Relaxed structures from a DFT study of interstitial O in amorphous In-Zn oxide (In:Zn = 5:1)

They can include metastable forms and reference structures, such as a clean host or a free molecule. Learned potentials proposed many of the starting structures, and made any amorphous part.

A periodic cell (In60O103Zn12, charge -2), relaxed in r2SCAN:
175
Lattice="13.2377 0 0 0 13.2377 0 0 0 13.2377" pbc="T T T"
O 11.838 1.01 0.046
In 3.217 12.885 0.012
O 12.004 4.286 0.08
In 2.396 4.207 0.332
O 11.172 7.264 0.301
In 5.658 8.238 0.29
O 9.232 0.959 0.393
O 5.051 11.96 0.399
In 12.985 6.094 0.744
O 6.627 1.708 0.806
O 3.624 8.954 0.792
In 7.458 13.069 0.825
O 3.582 1.4 0.96
In 12.879 2.59 0.962
In 8.986 7.108 1.037
In 12.014 9.253 1.04
Zn 0.814 11.432 1.076
O 9.085 11.566 1.172
O 4.328 3.833 1.314
O 7.531 4.331 1.286
In 10.715 12.97 1.296
O 1.951 5.782 1.632
O 0.397 7.88 1.597
In 5.638 5.381 1.739
O 12.203 11.447 1.709
O 6.211 9.523 1.805
O 1.43 3.149 1.958
O 2.58 11.699 2.04
O 9.362 8.895 2.127
O 7.098 6.948 2.203
In 2.593 7.743 2.158
In 4.663 10.984 2.245
In 7.226 2.759 2.616
O 6.707 11.987 2.554
In 8.101 10.447 2.738
In 3.542 2.374 2.75
O 11.832 2.622 2.755
O 12.627 5.577 2.825
O 9.74 6.178 2.791
O 4.342 6.72 2.999
O 8.077 0.903 3.183
In 10.875 4.485 3.204
O 11.989 9.293 3.188
O 11.07 0.081 3.321
In 1.329 4.697 3.422
In 5.835 8.227 3.47
O 5.457 1.908 3.622
O 9.033 3.47 3.686
O 6.287 4.536 3.693
In 13.22 7.597 3.796
O 1.732 8.741 3.768
In 7.969 5.774 3.866
O 4.334 9.605 3.901
In 11.834 11.374 3.89
O 2.164 1.301 3.996
In 13.044 1.441 4.043
In 10.195 8.502 3.965
In 2.455 12.463 4.009
O 4.587 12.261 4.138
In 6.405 0.097 4.168
In 9.778 1.502 4.176
O 3.295 4.005 4.229
O 9.727 10.674 4.291
O 0.248 12.707 4.486
O 7.099 9.69 4.606
O 1.189 6.19 4.816
O 0.569 3.279 4.934
In 4.606 5.627 4.937
O 6.35 6.929 5.053
O 9.018 7.23 5.172
O 10.813 4.772 5.286
O 11.733 7.878 5.345
Zn 5.49 10.842 5.254
O 11.49 1.977 5.432
Zn 5.48 2.745 5.385
In 2.836 9.266 5.425
O 2.198 11.265 5.661
In 2.405 2.674 5.786
O 9.435 0.244 5.914
O 7.245 2.093 6.013
O 6.964 12.281 5.995
O 12.035 11.028 6.052
In 9.021 11.396 6.143
O 3.582 7.158 6.219
In 7.531 8.32 6.178
In 12.338 3.841 6.256
O 4.15 1.719 6.353
O 5.579 4.415 6.447
In 10.569 6.426 6.434
O 4.675 9.906 6.707
In 0.555 12.218 6.656
In 1.655 6.205 6.825
O 1.107 8.475 6.804
In 12.344 9.225 6.947
In 7.878 3.736 7.041
O 1.399 1.098 7.128
O 2.614 4.335 7.118
O 9.004 9.533 7.088
In 10.746 1.224 7.218
O 12.766 5.627 7.229
In 7.723 0.59 7.378
O 8.877 5.484 7.443
Zn 4.81 8.019 7.448
Zn 3.306 0.742 7.747
O 11.184 7.717 7.978
O 6.652 7.75 7.953
O 12.248 0.062 8.057
O 9.167 2.31 8.141
O 11.866 2.909 8.059
In 4.454 3.988 8.193
O 1.09 10.951 8.244
O 9.102 12.293 8.237
Zn 4.622 10.822 8.426
In 1.859 8.918 8.708
In 0.259 1.837 8.822
O 6.803 4.068 8.853
In 7.501 6.09 8.924
O 3.583 12.451 8.854
O 1.353 6.785 8.977
O 3.917 8.927 9.001
In 9.78 9.011 8.962
O 4.007 2.151 9.122
In 12.49 6.432 9.131
O 11.519 10.143 9.079
O 6.923 0.838 9.373
In 11.183 12.164 9.444
Zn 10.507 3.166 9.621
O 4.144 5.454 9.662
O 5.922 11.572 9.747
Zn 5.004 0.381 9.821
O 1.206 3.613 9.851
O 9.065 7.271 9.978
In 1.805 11.8 10.033
Zn 7.34 2.626 10.092
In 7.963 12.183 10.083
O 1.434 0.69 10.181
O 11.407 4.975 10.29
Zn 4.58 7.715 10.394
O 8.596 10.052 10.413
O 6.309 6.694 10.522
O 1.281 9.634 10.517
O 11.973 1.982 10.607
In 2.285 5.678 10.565
O 12.06 7.732 10.723
In 2.704 2.296 10.801
O 12.856 11.955 10.764
O 9.858 12.786 10.907
In 7.491 8.319 11.005
O 9.129 2.826 11.087
In 12.529 9.816 11.153
In 12.915 3.843 11.397
Zn 5.28 5.166 11.424
O 3.02 7.443 11.473
O 4.224 0.882 11.593
In 10.565 6.56 11.575
O 5.583 9.121 11.609
O 3.187 11.213 11.648
O 6.38 3.496 11.667
In 5.356 11.186 11.733
In 13.215 0.54 11.8
Zn 10.09 1.226 11.917
O 3.58 3.896 11.882
O 0.982 5.399 12.204
O 7.394 11.892 12.174
In 2.386 9.249 12.309
O 1.022 2.503 12.469
O 10.986 9.987 12.544
O 8.933 5.803 12.555
In 9.021 10.503 12.598
In 8.214 3.842 12.696
In 5.02 2.394 12.987
O 8.035 8.604 12.962
O 5.354 6.262 13.11
O 0.512 9.887 13.053
O 1.205 12.883 13.147

A periodic cell (In60O103Zn12, charge -2), relaxed in HSE06:
175
Lattice="13.2377 0 0 0 13.2377 0 0 0 13.2377" pbc="T T T"
O 11.865 0.993 0.049
In 3.24 12.904 0.001
O 12.04 4.283 0.061
In 2.419 4.229 0.347
O 11.176 7.27 0.294
In 5.585 8.213 0.302
O 9.261 0.901 0.416
O 5.012 11.911 0.387
O 6.618 1.662 0.837
In 12.971 6.081 0.755
O 3.572 8.909 0.775
In 7.491 13.055 0.838
In 12.903 2.59 0.945
O 3.62 1.379 1
In 12.043 9.257 1.039
In 9.002 7.117 1.053
Zn 0.834 11.438 1.051
O 9.101 11.53 1.189
O 4.336 3.831 1.336
O 7.504 4.288 1.259
In 10.743 12.94 1.296
O 1.934 5.785 1.642
O 0.371 7.862 1.607
In 5.655 5.366 1.735
O 12.237 11.454 1.722
O 6.167 9.504 1.787
O 1.451 3.161 1.938
O 2.576 11.702 2.05
O 7.075 6.95 2.174
In 2.579 7.724 2.165
O 9.304 8.852 2.223
In 4.646 10.983 2.243
O 6.692 11.964 2.532
In 7.252 2.741 2.619
O 11.898 2.615 2.738
O 9.69 6.063 2.734
In 8.078 10.436 2.732
In 3.564 2.385 2.766
O 12.601 5.555 2.817
O 4.344 6.712 2.987
O 8.053 0.866 3.2
In 10.865 4.435 3.209
O 11.978 9.31 3.182
O 11.062 0.063 3.317
In 1.309 4.686 3.417
In 5.815 8.229 3.453
O 9.08 3.363 3.645
O 5.473 1.927 3.662
O 6.328 4.539 3.693
In 7.951 5.826 3.839
In 13.192 7.579 3.776
O 1.721 8.686 3.777
O 4.32 9.6 3.888
In 11.858 11.391 3.895
O 2.186 1.312 3.999
In 10.196 8.605 4.035
In 2.447 12.482 3.996
In 6.374 0.085 4.135
In 13.038 1.453 4.057
O 4.575 12.255 4.121
In 9.76 1.439 4.186
O 3.276 4.025 4.223
O 9.722 10.713 4.322
O 0.249 12.738 4.492
O 7.085 9.694 4.602
O 1.114 6.162 4.82
O 0.565 3.272 4.941
In 4.606 5.632 4.924
O 6.349 6.944 5.019
O 9.03 7.246 5.144
Zn 5.471 10.838 5.246
O 10.807 4.771 5.284
O 11.731 7.887 5.332
O 11.476 1.989 5.415
Zn 5.52 2.765 5.429
In 2.82 9.272 5.405
O 2.182 11.261 5.619
In 2.404 2.688 5.772
O 9.445 0.24 5.951
O 12.107 11.005 6.033
O 6.947 12.318 5.979
O 7.277 2.139 6.093
In 12.342 3.861 6.247
O 3.554 7.16 6.19
In 7.533 8.311 6.152
In 8.951 11.405 6.152
O 4.141 1.785 6.389
In 10.572 6.434 6.414
O 5.508 4.453 6.463
O 4.641 9.923 6.699
In 0.581 12.211 6.659
In 1.629 6.219 6.808
O 1.106 8.487 6.822
In 12.35 9.211 6.928
O 1.397 1.086 7.13
In 7.978 3.729 7.112
O 2.537 4.337 7.121
O 8.98 9.534 7.077
In 10.781 1.241 7.204
O 12.728 5.65 7.227
In 7.731 0.592 7.396
O 8.887 5.519 7.429
Zn 4.784 8.035 7.417
Zn 3.296 0.772 7.765
O 6.627 7.732 7.892
O 11.92 2.908 8.035
O 11.173 7.747 7.955
O 12.236 0.058 8.058
O 9.238 2.308 8.178
In 4.378 3.982 8.162
O 9.028 12.264 8.233
O 1.144 10.975 8.251
Zn 4.609 10.834 8.431
In 1.855 8.927 8.717
In 0.282 1.841 8.822
O 6.872 4.095 8.863
In 7.488 6.121 8.896
O 3.601 12.474 8.858
O 1.328 6.792 8.971
O 3.908 8.93 8.987
In 9.761 9.029 8.953
O 4.002 2.168 9.14
In 12.467 6.458 9.12
O 11.488 10.163 9.094
O 6.93 0.844 9.379
In 11.189 12.176 9.448
Zn 10.544 3.151 9.647
O 4.123 5.401 9.674
Zn 5.007 0.388 9.835
O 5.922 11.572 9.774
O 1.229 3.608 9.864
O 9.058 7.279 9.957
In 1.819 11.813 10.044
Zn 7.343 2.633 10.105
In 7.954 12.165 10.092
O 1.445 0.697 10.179
O 11.437 4.993 10.303
Zn 4.601 7.763 10.401
O 8.589 10.032 10.433
In 2.276 5.706 10.55
O 6.304 6.712 10.501
O 1.25 9.636 10.51
O 12.007 2.003 10.595
O 12.032 7.755 10.704
In 2.713 2.304 10.818
O 12.854 11.968 10.759
O 9.847 12.811 10.867
O 9.139 2.836 11.126
In 7.527 8.272 11.065
In 12.515 9.833 11.153
In 12.952 3.851 11.393
Zn 5.267 5.151 11.404
O 3.02 7.466 11.438
O 4.228 0.893 11.611
In 10.576 6.57 11.573
O 5.622 9.107 11.643
O 3.204 11.179 11.611
O 6.383 3.491 11.677
In 5.369 11.161 11.742
In 13.226 0.549 11.792
Zn 10.068 1.218 11.936
O 3.598 3.857 11.928
O 1.018 5.398 12.206
O 7.406 11.883 12.191
In 2.373 9.254 12.285
O 1.022 2.485 12.462
O 8.933 5.845 12.541
O 11.004 10.019 12.569
In 9.031 10.498 12.603
In 8.204 3.909 12.666
In 5.035 2.389 13.017
O 8.1 8.61 12.983
O 5.351 6.246 13.107
O 0.514 9.87 13.052
O 1.248 12.839 13.069
